Relaxed structures: Ti10Al3Sb3

In Ti10Al3Sb3, one Sb atom in 6 was replaced by As, Cd or Sn. All runs used one cell of 32 atoms, in which the atoms and the lattice relaxed.

Ti10Al3Sb3 (P-62m), relaxed in r2SCAN:
{"group": "P-62m", "cell": {"a": 7.867, "c": 5.303}, "sites": [["Al", "3f", 0, 0.6103, 0], ["Sb", "3g", 0, 0.3995, 0.5], ["Ti", "3f", 0, 0.246, 0], ["Ti", "3g", 0, 0.7626, 0.5], ["Ti", "4h", "1/3", "2/3", 0.241]]}

Ti10Al3Sb3 (P-62m), relaxed in PBEsol:
{"group": "P-62m", "cell": {"a": 7.813, "c": 5.257}, "sites": [["Al", "3f", 0, 0.39, 0], ["Sb", "3g", 0, 0.6004, 0.5], ["Ti", "3f", 0, 0.7544, 0], ["Ti", "3g", 0, 0.2365, 0.5], ["Ti", "4h", "1/3", "2/3", 0.2407]]}

Ti10Al3Sb3 (P-62m), relaxed in r2SCAN+SOC:
{"group": "P-62m", "cell": {"a": 7.866, "c": 5.303}, "sites": [["Al", "3f", 0, 0.6103, 0], ["Sb", "3g", 0, 0.3994, 0.5], ["Ti", "3f", 0, 0.246, 0], ["Ti", "3g", 0, 0.7623, 0.5], ["Ti", "4h", "1/3", "2/3", 0.241]]}

Ti10Al3Sb3 (P-62m), relaxed in HSE06:
{"group": "P-62m", "cell": {"a": 7.827, "c": 5.282}, "sites": [["Al", "3f", 0, 0.6102, 0], ["Sb", "3g", 0, 0.3993, 0.5], ["Ti", "3f", 0, 0.2455, 0], ["Ti", "3g", 0, 0.7627, 0.5], ["Ti", "4h", "1/3", "2/3", 0.2422]]}

As substituting for Sb in Ti10Al3Sb3 (P-62m), 1 in 6, relaxed in r2SCAN:
{"group": "Amm2", "cell": {"a": 10.575, "b": 13.512, "c": 7.844}, "sites": [["Al", "4c", 0.245, 0, 0.6127], ["Al", "8f", 0.2529, 0.1962, 0.1945], ["As", "2b", 0.5, 0, 0.394], ["Sb", "2a", 0, 0, 0.3977], ["Sb", "4d", 0, 0.2, 0.7981], ["Sb", "4e", 0.5, 0.1992, 0.804], ["Ti", "2a", 0, 0, 0.7619], ["Ti", "2b", 0.5, 0, 0.744], ["Ti", "4c", 0.2586, 0, 0.2535], ["Ti", "4d", 0, 0.1183, 0.1162], ["Ti", "4e", 0.5, 0.1147, 0.1264], ["Ti", "8f", 0.1307, 0.1676, 0.4983], ["Ti", "8f", 0.2493, 0.1211, 0.8793], ["Ti", "8f", 0.3735, 0.1596, 0.4981]]}

As substituting for Sb in Ti10Al3Sb3 (P-62m), 1 in 6, relaxed in PBEsol:
{"group": "Amm2", "cell": {"a": 10.482, "b": 13.413, "c": 7.796}, "sites": [["Al", "4c", 0.2453, 0, 0.6126], ["Al", "8f", 0.2529, 0.1964, 0.1946], ["As", "2b", 0.5, 0, 0.3944], ["Sb", "2a", 0, 0, 0.397], ["Sb", "4d", 0, 0.2001, 0.7977], ["Sb", "4e", 0.5, 0.1991, 0.8041], ["Ti", "2a", 0, 0, 0.7617], ["Ti", "2b", 0.5, 0, 0.744], ["Ti", "4c", 0.2594, 0, 0.2542], ["Ti", "4d", 0, 0.1179, 0.1152], ["Ti", "4e", 0.5, 0.114, 0.1263], ["Ti", "8f", 0.1308, 0.1677, 0.4982], ["Ti", "8f", 0.2491, 0.1205, 0.8799], ["Ti", "8f", 0.3736, 0.1596, 0.498]]}

As substituting for Sb in Ti10Al3Sb3 (P-62m), 1 in 6, relaxed in r2SCAN+SOC:
{"group": "Amm2", "cell": {"a": 10.574, "b": 13.51, "c": 7.844}, "sites": [["Al", "4c", 0.2449, 0, 0.6128], ["Al", "8f", 0.2529, 0.1961, 0.1944], ["As", "2b", 0.5, 0, 0.3938], ["Sb", "2a", 0, 0, 0.3975], ["Sb", "4d", 0, 0.1999, 0.7982], ["Sb", "4e", 0.5, 0.1992, 0.804], ["Ti", "2a", 0, 0, 0.7615], ["Ti", "2b", 0.5, 0, 0.7436], ["Ti", "4c", 0.2585, 0, 0.2538], ["Ti", "4d", 0, 0.1185, 0.1165], ["Ti", "4e", 0.5, 0.1149, 0.1264], ["Ti", "8f", 0.1307, 0.1677, 0.4983], ["Ti", "8f", 0.2493, 0.1211, 0.8792], ["Ti", "8f", 0.3735, 0.1596, 0.4981]]}

As substituting for Sb in Ti10Al3Sb3 (P-62m), 1 in 6, relaxed in HSE06:
{"group": "Amm2", "cell": {"a": 10.531, "b": 13.458, "c": 7.796}, "sites": [["Al", "4c", 0.2453, 0, 0.6121], ["Al", "8f", 0.2527, 0.1961, 0.1942], ["As", "2b", 0.5, 0, 0.3953], ["Sb", "2a", 0, 0, 0.3978], ["Sb", "4d", 0, 0.1997, 0.7983], ["Sb", "4e", 0.5, 0.1992, 0.8041], ["Ti", "2a", 0, 0, 0.7623], ["Ti", "2b", 0.5, 0, 0.7469], ["Ti", "4c", 0.2583, 0, 0.2522], ["Ti", "4d", 0, 0.1182, 0.1166], ["Ti", "4e", 0.5, 0.1149, 0.1268], ["Ti", "8f", 0.1299, 0.1676, 0.4982], ["Ti", "8f", 0.2495, 0.121, 0.879], ["Ti", "8f", 0.3738, 0.1597, 0.4979]]}

Cd substituting for Sb in Ti10Al3Sb3 (P-62m), 1 in 6, relaxed in r2SCAN:
{"group": "Amm2", "cell": {"a": 10.627, "b": 13.586, "c": 7.874}, "sites": [["Al", "4c", 0.2533, 0, 0.6087], ["Al", "8f", 0.2498, 0.1946, 0.195], ["Cd", "2b", 0.5, 0, 0.4013], ["Sb", "2a", 0, 0, 0.3981], ["Sb", "4d", 0, 0.1996, 0.8003], ["Sb", "4e", 0.5, 0.1995, 0.8005], ["Ti", "2a", 0, 0, 0.7613], ["Ti", "2b", 0.5, 0, 0.7682], ["Ti", "4c", 0.2499, 0, 0.2427], ["Ti", "4d", 0, 0.1191, 0.1181], ["Ti", "4e", 0.5, 0.1163, 0.1173], ["Ti", "8f", 0.1292, 0.1666, 0.5004], ["Ti", "8f", 0.2488, 0.1215, 0.8782], ["Ti", "8f", 0.3698, 0.1666, 0.5004]]}

Cd substituting for Sb in Ti10Al3Sb3 (P-62m), 1 in 6, relaxed in PBEsol:
{"group": "Amm2", "cell": {"a": 10.525, "b": 13.504, "c": 7.82}, "sites": [["Al", "4c", 0.2535, 0, 0.6083], ["Al", "8f", 0.2499, 0.1948, 0.1949], ["Cd", "2b", 0.5, 0, 0.4013], ["Sb", "2a", 0, 0, 0.3985], ["Sb", "4d", 0, 0.1997, 0.8003], ["Sb", "4e", 0.5, 0.1996, 0.8004], ["Ti", "2a", 0, 0, 0.7624], ["Ti", "2b", 0.5, 0, 0.7709], ["Ti", "4c", 0.2498, 0, 0.2424], ["Ti", "4d", 0, 0.1187, 0.1179], ["Ti", "4e", 0.5, 0.1162, 0.1167], ["Ti", "8f", 0.1296, 0.1665, 0.5003], ["Ti", "8f", 0.2489, 0.1211, 0.8783], ["Ti", "8f", 0.37, 0.1664, 0.5002]]}

Cd substituting for Sb in Ti10Al3Sb3 (P-62m), 1 in 6, relaxed in r2SCAN+SOC:
{"group": "Amm2", "cell": {"a": 10.626, "b": 13.583, "c": 7.874}, "sites": [["Al", "4c", 0.2466, 0, 0.6089], ["Al", "8f", 0.2502, 0.1945, 0.1949], ["Cd", "2a", 0, 0, 0.4011], ["Sb", "2b", 0.5, 0, 0.3978], ["Sb", "4d", 0, 0.1994, 0.8006], ["Sb", "4e", 0.5, 0.1996, 0.8003], ["Ti", "2a", 0, 0, 0.7678], ["Ti", "2b", 0.5, 0, 0.761], ["Ti", "4c", 0.2499, 0, 0.243], ["Ti", "4d", 0, 0.1164, 0.1174], ["Ti", "4e", 0.5, 0.1191, 0.118], ["Ti", "8f", 0.1302, 0.1666, 0.5004], ["Ti", "8f", 0.2513, 0.1215, 0.8781], ["Ti", "8f", 0.3708, 0.1665, 0.5004]]}

Cd substituting for Sb in Ti10Al3Sb3 (P-62m), 1 in 6, relaxed in HSE06:
{"group": "Amm2", "cell": {"a": 10.591, "b": 13.513, "c": 7.843}, "sites": [["Al", "4c", 0.2533, 0, 0.6094], ["Al", "8f", 0.2496, 0.1941, 0.1951], ["Cd", "2b", 0.5, 0, 0.4006], ["Sb", "2a", 0, 0, 0.3975], ["Sb", "4d", 0, 0.1997, 0.8002], ["Sb", "4e", 0.5, 0.1993, 0.8007], ["Ti", "2a", 0, 0, 0.762], ["Ti", "2b", 0.5, 0, 0.7683], ["Ti", "4c", 0.2497, 0, 0.2411], ["Ti", "4d", 0, 0.1183, 0.1169], ["Ti", "4e", 0.5, 0.1154, 0.1158], ["Ti", "8f", 0.1286, 0.1666, 0.5006], ["Ti", "8f", 0.2486, 0.1209, 0.8788], ["Ti", "8f", 0.37, 0.1672, 0.5012]]}

Sn substituting for Sb in Ti10Al3Sb3 (P-62m), 1 in 6, relaxed in r2SCAN:
{"group": "Amm2", "cell": {"a": 10.619, "b": 13.626, "c": 7.872}, "sites": [["Al", "4c", 0.2478, 0, 0.609], ["Al", "8f", 0.2505, 0.1946, 0.1951], ["Sb", "2b", 0.5, 0, 0.3992], ["Sb", "4d", 0, 0.1993, 0.8002], ["Sb", "4e", 0.5, 0.1998, 0.8004], ["Sn", "2a", 0, 0, 0.4006], ["Ti", "2a", 0, 0, 0.7642], ["Ti", "2b", 0.5, 0, 0.7621], ["Ti", "4c", 0.2507, 0, 0.2446], ["Ti", "4d", 0, 0.1185, 0.1185], ["Ti", "4e", 0.5, 0.1187, 0.1185], ["Ti", "8f", 0.13, 0.1677, 0.5003], ["Ti", "8f", 0.2505, 0.1228, 0.8771], ["Ti", "8f", 0.3707, 0.1665, 0.5004]]}

Sn substituting for Sb in Ti10Al3Sb3 (P-62m), 1 in 6, relaxed in PBEsol:
{"group": "Amm2", "cell": {"a": 10.526, "b": 13.539, "c": 7.816}, "sites": [["Al", "4c", 0.2479, 0, 0.6087], ["Al", "8f", 0.2505, 0.1948, 0.1952], ["Sb", "2b", 0.5, 0, 0.3994], ["Sb", "4d", 0, 0.1993, 0.8001], ["Sb", "4e", 0.5, 0.1997, 0.8005], ["Sn", "2a", 0, 0, 0.4005], ["Ti", "2a", 0, 0, 0.7656], ["Ti", "2b", 0.5, 0, 0.763], ["Ti", "4c", 0.2509, 0, 0.2438], ["Ti", "4d", 0, 0.1184, 0.1182], ["Ti", "4e", 0.5, 0.1184, 0.1184], ["Ti", "8f", 0.13, 0.1677, 0.5002], ["Ti", "8f", 0.2504, 0.1226, 0.8771], ["Ti", "8f", 0.3706, 0.1665, 0.5004]]}

Sn substituting for Sb in Ti10Al3Sb3 (P-62m), 1 in 6, relaxed in r2SCAN+SOC:
{"group": "Amm2", "cell": {"a": 10.618, "b": 13.625, "c": 7.87}, "sites": [["Al", "4c", 0.2479, 0, 0.6091], ["Al", "8f", 0.2506, 0.1946, 0.1951], ["Sb", "2b", 0.5, 0, 0.399], ["Sb", "4d", 0, 0.1992, 0.8003], ["Sb", "4e", 0.5, 0.1997, 0.8005], ["Sn", "2a", 0, 0, 0.4003], ["Ti", "2a", 0, 0, 0.7638], ["Ti", "2b", 0.5, 0, 0.7616], ["Ti", "4c", 0.2507, 0, 0.2445], ["Ti", "4d", 0, 0.1187, 0.1187], ["Ti", "4e", 0.5, 0.1189, 0.1188], ["Ti", "8f", 0.13, 0.1677, 0.5003], ["Ti", "8f", 0.2505, 0.1228, 0.877], ["Ti", "8f", 0.3708, 0.1665, 0.5004]]}

Sn substituting for Sb in Ti10Al3Sb3 (P-62m), 1 in 6, relaxed in HSE06:
{"group": "Amm2", "cell": {"a": 10.574, "b": 13.558, "c": 7.834}, "sites": [["Al", "4c", 0.252, 0, 0.6095], ["Al", "8f", 0.2494, 0.1945, 0.1951], ["Sb", "2a", 0, 0, 0.3991], ["Sb", "4d", 0, 0.1997, 0.8005], ["Sb", "4e", 0.5, 0.1992, 0.8003], ["Sn", "2b", 0.5, 0, 0.3997], ["Ti", "2a", 0, 0, 0.7629], ["Ti", "2b", 0.5, 0, 0.7649], ["Ti", "4c", 0.2491, 0, 0.2434], ["Ti", "4d", 0, 0.1184, 0.1182], ["Ti", "4e", 0.5, 0.118, 0.1176], ["Ti", "8f", 0.1287, 0.1665, 0.5004], ["Ti", "8f", 0.2494, 0.1224, 0.8777], ["Ti", "8f", 0.3705, 0.1678, 0.5005]]}
